Relaxed structures: amorphous SiO2/HfO2 with an oxide layer of 75% Sn and 25% Tl

Each slab has the added oxide between SiO2 below and HfO2 above. Learned potentials melted, quenched and relaxed it. DFT then relaxed only its middle, for up to 12 steps.

A slab (Hf24O109Si24Sn6Tl2), relaxed in r2SCAN:
165
Lattice="10.5 0 0 0 10.5 0 0 0 29" pbc="T T F"
O 6.755 5.609 5.194
O 3.919 6.022 5.184
O 9.316 6.219 5.202
O 10.026 8.776 5.201
O 8.464 3.611 5.369
O 1.366 6.71 5.367
O 8.96 0.891 5.583
Si 8.218 5.173 5.768
Si 10.4 7.28 5.769
O 2.693 2.35 5.881
O 5.055 3.831 5.935
Si 5.292 5.45 5.868
O 0.951 0.298 6.048
Si 9.948 10.167 6.051
Si 2.692 6.386 6.219
Si 8.991 2.382 6.288
O 4.995 1.237 6.576
Si 1.38 1.749 6.647
Si 4.161 2.634 6.553
O 0.071 2.704 6.56
O 3.12 7.67 7.113
O 5.401 6.365 7.235
O 5.299 9.043 7.187
O 2.547 5.173 7.312
O 8.339 5.241 7.387
O 10.437 7.407 7.399
O 9.418 9.768 7.549
O 8.08 2.36 7.642
Si 5.199 0.071 7.702
Si 4.609 7.704 7.77
O 3.86 3.095 8.075
O 1.715 1.569 8.21
O 6.625 0.3 8.409
Si 9.597 8.398 8.399
Si 3.162 4.442 8.639
O 3.906 0.121 8.68
O 8.208 7.57 8.668
Si 8.342 5.941 8.827
Si 7.328 1.68 8.918
Si 2.708 0.957 9.314
O 4.535 5.04 9.27
O 6.343 2.883 9.428
O 4.731 7.864 9.396
O 7.032 5.446 9.625
O 9.586 5.501 9.733
O 10.442 8.569 9.736
Si 5.865 4.377 9.918
O 2.186 4.472 9.969
O 8.156 0.992 10.142
O 1.808 10.405 10.13
O 3.422 1.909 10.402
Si 5.057 8.499 10.858
O 6.233 9.634 10.871
Si 10.166 8.498 11.327
Si 7.635 10.416 11.286
Si 9.674 5.47 11.36
O 5.523 4.315 11.501
O 3.64 9.046 11.498
Si 1.855 4.422 11.602
O 8.78 9.279 11.573
Si 2.24 9.868 11.581
O 0.239 4.303 11.679
O 10.13 6.964 11.801
Si 3.481 1.905 12.029
O 5.474 7.378 11.975
O 0.952 9.083 12.138
O 8.354 5.218 12.201
O 2.606 3.218 12.376
O 2.538 0.641 12.543
O 7.518 0.784 12.602
O 4.921 1.742 12.649
O 2.122 5.687 12.605
Sn 6.641 4.825 12.978
Sn 4.864 7.511 13.858
Sn 6.377 1.388 14.046
O 7.269 3.271 13.973
Si 2.306 5.816 14.265
O 6.041 6.038 14.37
O 3.007 7.285 14.36
O 3.41 4.668 14.624
Tl 9.393 7.282 14.762
O 9.903 2.088 14.864
O 5.173 9.068 14.965
Tl 2.68 10.162 15.018
O 7.369 10.181 15.01
O 4.986 1.858 15.333
O 1.111 5.792 15.357
Sn 8.767 3.563 15.555
O 10.486 9.473 15.669
Sn 9.081 0.466 15.755
Hf 3.554 3.15 15.811
O 8.089 5.364 15.896
O 2.101 1.859 16.011
O 7.612 2.035 16.083
Hf 6.259 9.201 16.699
O 4.843 3.557 17.333
O 10.085 3.719 17.294
O 5.161 7.281 17.258
O 7.613 7.723 17.267
O 2.273 3.986 17.397
O 7.631 0.041 17.494
O 5.102 0.281 17.466
O 10.136 0.692 17.497
Hf 6.728 5.84 17.455
O 10.254 7.322 17.451
Sn 0.851 9.085 17.482
Hf 1.153 5.764 17.705
O 2.277 7.64 17.733
Hf 6.42 2.018 17.756
Hf 1.151 2.13 17.78
O 7.281 3.885 17.825
O 2.126 0.02 18.046
Hf 3.975 7.247 18.897
Hf 3.848 0.434 19.029
Hf 3.741 3.929 19.014
Hf 8.953 3.867 19.039
Hf 8.897 7.565 19.015
Hf 8.879 0.293 19.12
O 2.655 5.659 19.148
O 7.933 5.812 19.079
O 7.841 2.018 19.23
O 2.651 2.193 19.152
O 5.21 5.577 19.31
O 10.437 9.163 19.344
O 10.476 5.464 19.359
O 4.648 9.083 19.447
O 5.148 2.085 19.468
O 10.399 2.233 19.506
O 7.866 9.119 19.584
O 4.012 0.363 21.122
O 9.263 0.368 21.119
O 4.016 3.863 21.122
O 9.266 3.869 21.121
O 4.018 7.369 21.125
O 9.27 7.361 21.123
O 1.288 0.362 21.315
O 6.537 0.364 21.319
O 1.291 3.863 21.317
O 6.541 3.864 21.316
O 1.296 7.362 21.316
O 6.543 7.362 21.318
Hf 0.173 2.114 21.603
Hf 5.423 2.114 21.606
Hf 0.175 5.614 21.606
Hf 5.427 5.613 21.607
Hf 0.176 9.111 21.602
Hf 5.424 9.112 21.607
Hf 2.759 0.362 22.704
Hf 8.008 0.364 22.704
Hf 2.759 3.861 22.706
Hf 8.011 3.864 22.706
Hf 2.762 7.362 22.707
Hf 8.012 7.362 22.706
O 1.61 2.111 23.132
O 4.05 2.113 23.074
O 6.86 2.115 23.133
O 9.3 2.116 23.072
O 1.612 5.613 23.136
O 4.053 5.611 23.075
O 6.863 5.613 23.135
O 9.304 5.613 23.078
O 1.611 9.111 23.131
O 4.053 9.114 23.08
O 6.862 9.112 23.133
O 9.303 9.115 23.07

A slab (Hf24O109Si24Sn6Tl2), relaxed in r2SCAN:
165
Lattice="10.5 0 0 0 10.5 0 0 0 29" pbc="T T F"
O 9.346 1.275 5.147
O 10.116 6.56 5.132
O 10.09 9.16 5.063
O 9.196 4.045 5.279
O 2.081 8.043 5.372
Si 0.441 7.893 5.644
O 7.469 5.895 5.813
Si 9.2 10.285 5.839
Si 9.087 5.543 5.924
O 7.614 9.796 5.935
O 4.703 9.292 5.963
O 5.853 1.203 6.129
Si 9.341 2.633 6.068
O 4.55 5.86 6.119
Si 3.198 8.731 6.444
Si 6.062 10.117 6.474
O 5.995 3.833 6.59
Si 6.083 5.442 6.586
O 8.076 2.392 7.047
O 0.166 2.857 6.97
O 2.293 9.936 7.039
Si 6.465 2.39 7.072
O 10.027 10.475 7.244
Si 3.392 6.002 7.321
O 0.282 7.858 7.286
O 1.754 5.787 7.387
O 9.614 5.577 7.5
O 3.493 7.612 7.597
Si 1.002 10.329 7.938
O 6.267 6.156 8.029
Si 0.398 6.431 8.096
O 6.15 9.936 8.091
O 3.85 4.76 8.29
O 1.461 1.271 8.52
Si 0.568 2.601 8.512
O 6.029 2.026 8.59
O 1.514 3.741 9.131
Si 6.299 0.564 9.273
O 0.856 9.457 9.319
O 9.711 2.559 9.386
Si 2.999 4.195 9.538
Si 6.756 6.53 9.501
O 0.42 6.379 9.702
O 7.775 0.794 9.917
O 7.436 7.809 9.95
O 5.131 0.209 10.296
O 3.776 3.035 10.33
O 2.847 5.527 10.438
Si 8.698 2.004 10.521
O 6.364 5.331 10.478
Si 1.55 6.367 10.898
Si 1.36 9.336 10.854
O 7.813 3.272 11.073
O 2.019 7.871 11.099
O 2.604 10.337 11.108
Si 4.155 10.485 11.555
O 9.592 1.495 11.749
Si 6.771 4.32 11.686
Si 4.05 2.894 11.928
O 0.205 9.414 11.977
O 5.44 3.638 12.261
O 1.145 5.649 12.312
O 4.165 1.373 12.411
O 4.655 9.243 12.444
O 7.266 0.162 12.567
O 2.802 3.581 12.693
Sn 9.202 10.363 12.848
O 7.386 5.173 12.948
O 3.62 6.051 13.211
Si 2.346 5.026 13.258
Sn 6.289 9.325 13.588
Tl 10.01 3.296 13.938
O 5.895 7.295 13.957
O 8.376 8.749 13.97
Si 6.882 5.903 14.308
O 10.111 0.655 14.409
Si 4.495 6.452 14.509
Tl 1.902 9.538 14.522
O 1.912 4.815 14.785
O 5.518 5.218 14.931
O 5.171 10.162 15.017
O 8.037 6.223 15.325
O 0.33 7.041 15.488
O 3.577 7.112 15.622
O 7.747 1.284 15.68
Sn 9.063 7.912 15.752
Hf 9.543 0.801 16.347
Hf 1.83 6.107 16.331
O 0.195 2.393 16.447
O 10.423 9.401 16.439
Sn 6.238 0.363 16.464
O 7.382 9.017 16.497
O 5.778 1.944 17.805
O 0.723 5.24 17.805
O 3.161 5.231 17.814
O 9.054 7.483 17.951
O 2.024 7.571 17.956
O 8.806 2.073 18.12
O 5.453 9.94 18.118
Hf 0.093 3.343 18.197
O 8.79 4.565 18.195
O 5.644 4.498 18.301
O 5.495 7.478 18.307
O 2.08 10.06 18.302
O 9.004 10.063 18.295
O 2.11 2.603 18.359
Sn 3.88 3.498 18.5
Hf 7.286 8.542 18.519
Hf 0.315 8.784 18.467
Sn 7.252 3.326 18.615
Hf 3.741 8.569 18.607
Hf 1.951 5.912 19.552
Hf 9.129 5.969 19.637
Hf 2.044 0.949 19.732
Hf 5.517 6.011 19.749
Hf 5.552 0.715 19.777
Hf 9.01 0.82 19.82
O 0.225 1.912 19.762
O 3.95 1.912 19.831
O 0.304 7.202 19.818
O 7.381 7.05 19.887
O 3.644 7.149 19.973
O 7.196 1.889 20.073
O 0.293 4.613 20.172
O 3.739 4.628 20.211
O 7.255 4.618 20.244
O 7.215 9.819 20.156
O 0.262 9.926 20.182
O 3.858 9.867 20.187
O 2.018 0.526 21.85
O 2.013 5.774 21.847
O 5.529 5.771 21.849
O 9.017 5.776 21.85
O 5.529 0.521 21.854
O 9.029 0.525 21.852
O 5.521 3.245 22.038
O 9.019 3.249 22.043
O 2.018 3.25 22.041
O 2.024 8.5 22.037
O 5.526 8.498 22.042
O 9.025 8.499 22.047
Hf 0.267 4.368 22.331
Hf 3.77 4.364 22.328
Hf 7.27 4.368 22.333
Hf 0.274 9.62 22.334
Hf 3.775 9.616 22.334
Hf 7.277 9.616 22.336
Hf 2.019 1.783 23.432
Hf 5.522 1.783 23.433
Hf 9.021 1.783 23.433
Hf 2.021 7.034 23.427
Hf 5.523 7.03 23.43
Hf 9.023 7.031 23.434
O 0.274 0.492 23.808
O 3.771 0.491 23.801
O 7.278 0.492 23.805
O 0.268 5.742 23.803
O 3.771 5.741 23.793
O 7.272 5.741 23.806
O 0.269 2.935 23.86
O 3.77 2.932 23.858
O 7.267 2.934 23.862
O 0.277 8.184 23.86
O 3.771 8.181 23.859
O 7.271 8.182 23.864

A slab (Hf24O109Si24Sn6Tl2), relaxed in r2SCAN:
165
Lattice="10.5 0 0 0 10.5 0 0 0 29" pbc="T T F"
O 8.869 8.301 5.17
O 10.175 5.834 5.291
O 0.759 0.532 5.427
O 6.502 7.397 5.417
O 6.655 10.052 5.42
O 0.396 3.266 5.472
O 6.299 2.237 5.556
O 8.28 4 5.571
O 0.887 8.255 5.731
Si 7.415 8.677 5.814
Si 10.03 7.358 5.857
Si 9.808 4.388 5.965
O 5.803 4.938 5.969
Si 6.811 3.659 6.162
Si 0.844 1.93 6.277
Si 6.358 0.833 6.401
Si 0.954 9.727 6.413
Si 6.037 6.415 6.612
O 2.39 1.992 6.84
O 4.859 0.7 7.117
O 2.43 9.941 7.081
O 7.738 0.859 7.299
O 4.779 7.23 7.254
O 9.678 7.114 7.421
O 10.159 9.803 7.435
O 10.222 1.77 7.477
O 7.6 8.695 7.456
Si 3.263 0.778 7.551
O 9.866 4.404 7.58
O 6.827 3.411 7.759
O 7.197 6.24 7.771
Si 9.21 0.554 7.946
Si 8.287 7.394 8.189
O 2.878 5.903 8.321
O 4.265 3.652 8.578
Si 3.914 7.117 8.597
O 1.638 3.704 8.794
Si 5.823 3.385 8.998
Si 0.107 4.197 8.974
Si 2.989 4.491 9.092
O 3.089 0.949 9.16
O 3.074 8.346 9.226
O 8.928 0.326 9.532
O 5.87 1.917 9.658
O 0.119 5.611 9.716
O 8.683 7.433 9.748
O 4.894 6.637 9.819
O 9.96 3.108 9.967
O 6.4 4.403 10.116
Si 10.057 6.9 10.486
O 0.759 7.965 10.457
O 3.222 4.797 10.687
Si 2.304 8.354 10.698
Si 2.773 0.871 10.752
Si 8.598 0.275 11.138
Si 5.755 1.549 11.222
O 1.575 1.916 11.192
Si 4.138 6.07 11.154
O 2.332 9.884 11.188
Si 0.058 2.546 11.376
O 6.984 0.518 11.473
O 4.221 1.081 11.52
O 3.171 7.293 11.633
Si 6.406 4.371 11.736
O 9.459 1.466 11.826
O 9.009 9.399 11.85
O 9.7 6.411 11.984
O 5.931 2.873 12.174
O 5.279 5.502 12.183
O 7.874 4.612 12.301
O 10.472 3.813 12.431
Si 9.384 5.018 12.774
Tl 6.275 8.312 12.998
O 1.156 8.269 13.259
Sn 9.883 9.024 13.641
O 1.794 5.654 14.19
O 10.303 0.292 14.332
O 2.265 2.005 14.345
O 9.368 5.324 14.337
O 8.259 8.202 14.346
O 6.511 6.519 14.638
Tl 4.575 1.236 14.822
Sn 1.974 3.876 14.861
Sn 1.81 7.511 14.979
Hf 8.437 6.511 15.593
O 3.775 7.425 15.57
Hf 1.025 0.897 15.697
O 3.834 4.139 15.681
O 10.399 7.836 15.67
O 2.11 9.574 15.76
Hf 5.223 5.868 15.905
O 0.487 3.079 15.961
O 7.128 5.032 16.431
O 10.118 0.24 17.186
O 2.475 1.655 17.217
O 1.823 7.303 17.25
O 5.583 7.333 17.348
Hf 3.53 8.66 17.335
O 5.439 2.315 17.413
O 9.458 5.557 17.374
O 8.553 7.985 17.44
Hf 0.226 8.774 17.555
O 5.283 9.948 17.567
O 8.793 2.775 17.679
Sn 3.6 3.362 17.684
O 1.95 4.606 17.748
Sn 0.024 3.846 17.796
O 5.068 4.823 17.804
Hf 6.977 3.613 17.949
Sn 6.854 8.791 18.081
O 1.973 9.616 18.213
O 3.642 7.51 19.024
Hf 5.356 1.049 19.122
Hf 9.102 1.176 19.083
O 0.375 2.296 19.086
Hf 1.907 6.24 19.101
Hf 1.986 0.882 19.162
Hf 5.269 6.263 19.237
Hf 8.915 6.457 19.163
O 0.119 7.554 19.192
O 7.358 10.238 19.35
O 7.102 2.16 19.412
O 3.685 2.303 19.381
O 7.212 4.96 19.476
O 7.036 7.452 19.538
O 0.081 5.028 19.595
O 3.579 5.108 19.727
O 0.051 10.322 19.664
O 3.781 10.318 19.689
O 1.908 0.923 21.266
O 5.412 0.918 21.265
O 8.916 0.922 21.27
O 1.912 6.173 21.278
O 5.414 6.168 21.275
O 8.919 6.171 21.274
O 1.915 3.646 21.474
O 5.412 3.642 21.464
O 8.917 3.645 21.469
O 1.916 8.893 21.466
O 5.417 8.891 21.46
O 8.92 8.894 21.463
Hf 3.666 10.008 21.745
Hf 7.168 10.009 21.749
Hf 0.166 4.762 21.762
Hf 3.665 4.76 21.761
Hf 7.164 4.759 21.755
Hf 0.167 10.013 21.752
Hf 1.913 2.171 22.856
Hf 5.412 2.171 22.851
Hf 8.914 2.173 22.856
Hf 1.917 7.427 22.861
Hf 5.418 7.425 22.855
Hf 8.919 7.425 22.856
O 0.164 0.88 23.226
O 3.662 0.877 23.217
O 7.163 0.878 23.222
O 0.166 6.132 23.236
O 3.666 6.132 23.232
O 7.169 6.129 23.226
O 0.163 3.322 23.288
O 3.666 3.319 23.288
O 7.161 3.319 23.279
O 0.168 8.576 23.284
O 3.669 8.574 23.279
O 7.168 8.571 23.277

A slab (Hf24O109Si24Sn6Tl2), relaxed in r2SCAN:
165
Lattice="10.5 0 0 0 10.5 0 0 0 29" pbc="T T F"
O 4.819 0.511 5.098
O 2.461 5.691 5.262
O 5.513 8.206 5.25
O 10.147 10.12 5.338
O 2.208 0.648 5.426
O 5.112 5.533 5.439
O 7.657 6.452 5.403
O 1.726 8.403 5.365
O 7.354 10.024 5.366
O 3.628 3.132 5.452
O 10.402 6.494 5.632
Si 5.764 9.775 5.694
Si 3.611 1.467 5.775
Si 6.106 6.777 5.842
Si 1.202 9.896 5.845
Si 3.704 4.766 5.865
Si 1.471 6.856 5.9
Si 8.765 9.824 6.183
Si 8.962 6.721 6.374
O 8.879 8.307 6.779
O 5.441 9.821 7.301
O 8.666 0.412 7.373
O 3.866 1.414 7.375
O 6.324 6.992 7.447
O 1.096 9.805 7.449
O 8.414 3.063 7.52
O 3.632 4.993 7.485
O 1.766 6.825 7.509
O 8.94 5.704 7.654
Si 5.03 0.634 8.192
O 6.371 1.542 8.242
Si 7.987 1.631 8.169
Si 3.048 6.274 8.33
Si 8.961 4.293 8.45
O 4.09 7.516 8.528
O 1.153 1.614 8.606
O 0.04 3.918 8.811
Si 0.959 0.03 8.87
Si 5.643 7.175 8.9
O 4.513 0.306 9.644
O 8.351 1.63 9.73
Si 0.879 2.82 9.656
O 5.849 5.747 9.651
O 10.096 10.273 9.741
O 8.158 4.422 9.79
O 2.707 5.83 9.866
O 2.045 9.953 9.88
O 6.185 8.253 9.997
O 2.253 3.362 10.291
Si 6.937 5.024 10.619
Si 9.444 0.96 10.678
Si 3.405 10.218 10.663
O 0.078 2.12 10.912
Si 2.583 4.751 11.079
O 3.848 8.738 11.13
Tl 9.874 7.704 11.224
O 6.183 3.743 11.261
Si 5.43 8.574 11.435
O 7.689 6.046 11.633
O 3.317 0.695 11.938
O 1.266 5.109 11.972
O 5.976 9.991 11.997
O 8.874 0.447 12.062
O 3.863 4.563 12.071
Si 5.258 3.853 12.596
O 5.41 7.43 12.575
Sn 4.865 0.5 13.296
O 5.005 2.465 13.361
Sn 7.033 6.744 13.379
O 8.103 8.415 13.36
Si 0.631 5.388 13.46
Tl 1.397 1.57 13.579
O 6.261 4.726 13.587
O 0.456 7.009 13.566
O 9.686 4.66 13.664
Hf 8.523 10.26 13.864
O 10.486 9.883 14.064
O 3.353 10.338 14.444
O 1.724 4.847 14.542
O 6.477 0.148 14.55
O 8.209 2.066 14.554
Hf 8.075 4.016 14.749
Sn 0.695 8.327 15.097
O 7.545 6.096 15.179
O 2.049 7.064 15.927
Si 2.32 5.446 15.95
O 9.498 8.069 16
Hf 6.933 1.364 16.118
O 6.459 3.38 16.052
O 3.853 4.922 16.21
Sn 3.482 9.873 16.334
O 8.669 0.363 16.451
O 9.163 4.444 16.514
O 4.567 8.254 16.55
O 1.267 9.76 16.543
O 4.995 0.786 16.69
Sn 8.821 6.431 16.706
O 1.531 4.704 17.151
Hf 5.02 3.878 17.411
Sn 10.198 0.21 17.742
O 0.622 2.013 18.021
O 7.518 6.965 18.061
O 6.542 2.117 18.22
Hf 5.369 7.564 18.194
O 3.131 10.414 18.208
Hf 0.119 4.034 18.286
O 10.214 6.258 18.314
O 5.616 5.448 18.407
O 6.259 9.445 18.442
O 3.889 2.619 18.618
O 9.651 8.93 18.63
Hf 5.042 0.738 18.817
O 8.818 0.666 19.271
O 8.771 4.04 19.3
Si 10.171 7.526 19.335
O 3.824 7.916 19.321
Hf 2.227 1.991 19.727
Hf 7.731 2.33 19.847
Hf 7.371 5.693 19.805
Hf 7.759 9.244 19.782
Hf 2.598 9.291 19.896
O 1.12 3.694 20.027
O 1.103 0.352 20.133
O 1.052 7.795 20.114
O 6.367 7.487 20.246
O 6.508 0.536 20.329
O 6.45 3.924 20.334
O 8.888 7.335 20.301
O 3.739 0.527 20.381
O 2.303 2.211 21.898
O 7.556 2.211 21.916
O 2.299 5.709 21.897
O 7.551 5.715 21.915
O 2.305 9.224 21.899
O 7.56 9.221 21.916
O 5.03 2.213 22.108
O 10.274 2.211 22.102
O 5.025 5.715 22.101
O 10.271 5.71 22.098
O 5.031 9.216 22.107
O 10.277 9.213 22.103
Hf 0.891 0.463 22.384
Hf 6.145 0.464 22.401
Hf 0.887 3.961 22.381
Hf 6.141 3.964 22.398
Hf 0.886 7.462 22.38
Hf 6.14 7.464 22.398
Hf 3.55 2.212 23.488
Hf 8.808 2.209 23.498
Hf 3.549 5.712 23.486
Hf 8.805 5.709 23.497
Hf 3.553 9.216 23.486
Hf 8.81 9.211 23.498
O 2.257 7.465 23.849
O 2.26 0.468 23.859
O 4.7 0.463 23.92
O 7.514 0.463 23.877
O 9.957 0.46 23.919
O 2.256 3.964 23.855
O 4.696 3.966 23.916
O 7.51 3.962 23.872
O 9.953 3.96 23.916
O 4.695 7.463 23.917
O 7.511 7.464 23.872
O 9.953 7.457 23.914

A slab (Hf24O109Si24Sn6Tl2), relaxed in r2SCAN:
165
Lattice="10.5 0 0 0 10.5 0 0 0 29" pbc="T T F"
O 3.032 5.545 5.12
O 3.666 2.724 5.196
O 1.016 7.548 5.154
O 10.329 9.98 5.345
O 8.821 7.913 5.421
O 6.169 8.656 5.545
O 4.324 0.111 5.581
O 1.853 0.997 5.728
O 9.912 2.078 5.841
O 6.963 6.157 5.785
Si 2.386 6.914 5.802
O 3.54 8.05 5.782
Si 10.304 8.427 5.823
Si 3.625 4.202 5.886
Si 3.38 1.358 6.048
Si 7.364 7.682 6.088
Si 4.714 9.126 6.126
Si 0.332 0.782 6.163
O 7.902 3.769 6.273
O 5.187 4.408 6.253
O 10.488 4.592 6.565
Si 6.7 4.818 6.63
Si 9.413 3.357 6.708
O 2.556 3.998 7.109
O 1.871 6.428 7.285
Si 1.29 4.928 7.521
O 10.494 8.426 7.453
O 3.558 1.579 7.655
O 7.48 7.823 7.688
O 4.841 9.188 7.727
O 0.295 0.471 7.767
O 6.757 5.049 8.242
O 9.469 2.91 8.269
Si 10.331 9.633 8.542
O 4.723 3.605 8.869
Si 4.096 2.127 9.032
O 0.802 4.593 9.041
O 8.791 9.729 9.008
Si 7.69 8.53 9.137
Si 4.966 9.84 9.202
O 5.169 0.949 9.399
Si 5.697 4.758 9.436
Si 10.137 3.573 9.585
O 4.784 6.086 9.664
O 6.319 9.132 9.732
O 0.864 9.251 9.713
O 3.587 9.493 9.935
O 2.791 2.433 9.957
O 8.255 7.525 10.283
O 2.461 7.247 10.516
Si 2.224 8.872 10.52
O 0.194 2.41 10.567
O 9.101 4.389 10.555
O 6.309 4.296 10.891
Si 3.747 6.34 10.902
Si 3.134 3.211 11.342
O 3.225 4.845 11.348
O 4.55 2.52 11.651
Si 8.531 7.597 11.892
O 4.578 7.159 12.025
O 2.012 9.518 11.967
Si 5.933 3.242 12.101
Si 9.196 4.773 12.126
O 7.016 2.038 12.219
Si 0.517 2.362 12.158
O 9.548 6.351 12.214
O 9.151 9.02 12.385
O 5.871 9.609 12.358
O 2.062 2.753 12.451
O 7.136 7.333 12.685
O 0.06 1.01 12.842
O 10.245 3.686 12.817
Si 5.675 8.044 12.825
Sn 0.422 9.591 13.117
O 7.996 4.556 13.226
Sn 6.88 0.437 13.39
O 5.481 3.908 13.521
O 1.052 7.959 14.105
O 8.351 1.497 14.433
O 5.178 8.111 14.359
O 5.318 1.002 14.601
Sn 8.593 3.43 14.748
Tl 1.674 5.101 14.949
O 2.834 10.187 15.03
O 7.251 9.742 15.07
Sn 5.114 2.879 15.181
O 10.469 10.089 15.281
Hf 4.593 9.66 15.476
O 10.188 3.485 15.824
Hf 1.541 8.794 15.822
O 3.415 3.379 15.896
O 6.912 3.519 15.888
Sn 8.736 0.211 15.986
Tl 6.958 6.972 16.194
O 3.435 8.05 16.375
O 0.566 7.334 16.887
O 8.554 1.723 17.393
O 5.203 2.012 17.52
O 4.902 9.955 17.535
O 1.61 1.86 17.689
O 8.826 9.723 17.713
O 1.583 4.402 17.756
Hf 3.307 3.077 17.942
Hf 10.404 3.071 17.87
O 8.635 4.282 17.912
O 5.095 4.469 17.852
Hf 6.826 3.278 18.026
O 1.606 9.478 17.975
O 8.403 7.153 18.315
Hf 10.123 8.236 18.333
Sn 3.748 8.425 18.285
O 5.461 7.337 18.485
Hf 5.229 0.589 19.244
O 3.08 6.828 19.25
Hf 1.584 0.525 19.277
Hf 8.541 0.483 19.343
O 3.423 1.629 19.408
O 10.276 1.638 19.367
Hf 1.564 5.567 19.393
Hf 8.747 5.611 19.402
Hf 4.964 5.705 19.378
O 6.925 1.865 19.459
O 0.018 6.815 19.688
O 3.304 4.349 19.792
O 10.393 4.274 19.773
O 6.842 4.697 19.752
O 3.493 9.667 19.834
O 6.848 9.845 19.83
O 10.299 9.668 19.874
O 1.61 0.34 21.487
O 5.118 0.342 21.482
O 8.62 0.337 21.491
O 1.607 5.588 21.487
O 5.116 5.587 21.483
O 8.612 5.587 21.487
O 1.611 3.063 21.676
O 5.114 3.066 21.677
O 8.611 3.059 21.676
O 1.615 8.316 21.679
O 5.119 8.317 21.667
O 8.621 8.312 21.679
Hf 3.361 4.184 21.969
Hf 6.865 4.184 21.971
Hf 10.36 4.182 21.969
Hf 3.368 9.435 21.965
Hf 6.871 9.435 21.965
Hf 10.368 9.435 21.976
Hf 1.613 1.599 23.068
Hf 5.115 1.6 23.066
Hf 8.613 1.598 23.072
Hf 1.612 6.849 23.068
Hf 8.614 6.847 23.069
Hf 5.115 6.852 23.061
O 3.369 0.311 23.433
O 6.865 0.311 23.435
O 10.368 0.31 23.448
O 3.363 5.563 23.433
O 6.865 5.561 23.439
O 10.362 5.558 23.439
O 3.362 2.752 23.496
O 6.863 2.752 23.5
O 10.362 2.75 23.497
O 3.368 8.002 23.49
O 6.863 8.003 23.491
O 10.365 8 23.504
